Relaxed point defects in Al2O3 (R-3c)

Each is one defect in a periodic cell, named by the atoms that it adds and removes. Nearby atoms may have rearranged, and its site needn't be the most stable one. Unless it was free, the lattice is the bulk crystal's, which may come from another functional.

One Al vacancy (Al47O72, net moment 3 μB), relaxed in r2SCAN:
119
Lattice="0 5.4954 -8.6634 -9.5183 -8.2431 12.9951 2.3796 6.8692 8.6634" pbc="T T T"
Al 0.003 5.492 -6.562
O -0.754 4.151 -5.502
O -1.651 2.855 -3.249
O 0.817 7.154 -3.237
Al -0.032 2.706 -2.388
Al -2.389 4.103 -1.893
O -0.729 1.476 -1.086
O -3.304 2.736 -1.082
O -0.717 4.015 -1.115
O -0.921 6.858 -1.108
Al -2.374 1.361 -0.233
Al -0.001 5.489 -0.248
Al 0.012 2.725 0.262
O -1.666 2.656 1.043
O -6.426 0.106 1.085
O -1.655 0.111 1.085
O -3.85 1.372 1.083
O 0.727 4.233 1.074
O -1.457 5.492 1.076
O 0.722 6.751 1.075
O 0.914 9.591 1.056
Al -4.752 -0.004 1.933
Al -2.38 4.118 1.923
Al -0.002 8.239 1.925
Al -2.397 1.373 2.391
Al -0.005 5.488 2.409
O -5.488 -1.257 3.246
O -3.305 -0.003 3.246
O -0.782 1.325 3.159
O -3.119 2.866 3.242
O -0.922 4.116 3.248
O -3.105 5.387 3.249
O -0.733 6.976 3.246
O 1.457 8.223 3.242
O -5.481 1.268 3.253
Al -7.14 -1.383 4.096
Al -2.293 -1.364 4.052
Al -0.029 2.666 4.052
Al -4.754 2.757 4.096
Al -2.38 6.873 4.092
Al -4.746 0.005 4.567
Al -2.369 4.121 4.567
Al -0.001 8.247 4.566
O -6.374 -2.629 5.383
O -8.588 -1.378 5.419
O -3.827 -1.358 5.415
O -6.397 -0.102 5.411
O -1.847 -0.123 5.427
O -4.04 1.498 5.42
O -1.458 2.748 5.416
O -4.027 4.013 5.416
O 0.737 3.999 5.415
O -1.649 5.605 5.417
O 0.916 6.861 5.414
O -1.647 8.132 5.416
Al -4.759 -2.759 6.267
Al -7.142 1.375 6.252
Al -2.396 1.42 6.274
Al -0.011 5.504 6.27
Al -7.125 -1.355 6.721
Al -4.77 2.754 6.742
Al -2.385 6.873 6.745
Al -0.007 2.767 6.769
O -7.974 -2.733 7.491
O -5.492 -4.009 7.583
O -5.472 -1.479 7.573
O -7.867 0.118 7.573
O -3.11 0.112 7.605
O -5.681 1.376 7.58
O -3.113 2.641 7.585
O -5.491 4.23 7.582
O -0.738 4.239 7.584
O -3.301 5.496 7.583
O 1.452 5.49 7.576
O -0.733 6.757 7.582
Al -7.194 -4.058 8.384
Al -4.761 0 8.427
Al -2.385 4.127 8.433
Al -4.768 -2.753 8.905
Al -7.141 1.363 8.894
Al -2.386 1.368 8.916
Al -4.771 5.498 8.895
Al 0.011 5.502 8.923
O -6.412 -2.86 9.749
O -4.034 -1.264 9.749
O -6.205 0.004 9.748
O -6.413 2.849 9.745
O -1.651 2.855 9.741
O -3.84 4.125 9.745
O -1.655 5.384 9.748
O -8.491 -4.289 9.757
O -4.03 1.266 9.752
Al -7.091 -1.381 10.604
Al -4.759 2.751 10.592
Al -7.12 -4.125 11.099
Al -4.748 0.008 11.075
Al -2.376 4.121 11.08
O -8.057 -5.501 11.932
O -7.877 -2.632 11.886
O -5.678 -1.37 11.915
O -7.863 -0.107 11.932
O -5.485 1.484 11.913
O -3.299 2.747 11.909
O -5.486 4.006 11.908
O -0.727 4.009 11.913
Al -7.131 1.388 12.763
Al -7.145 -1.363 13.244
Al -4.768 2.752 13.246
O -6.226 -2.743 14.073
O -6.401 0.104 14.08
O -3.832 1.376 14.078
O -6.406 2.633 14.078
Al -4.752 0.003 14.918
Al -7.128 1.352 15.387
O -7.871 -2.863 16.242
O -5.482 1.257 16.24
Al -7.144 -1.383 17.088
O -6.416 -0.129 18.413
Al -7.138 -1.391 19.74
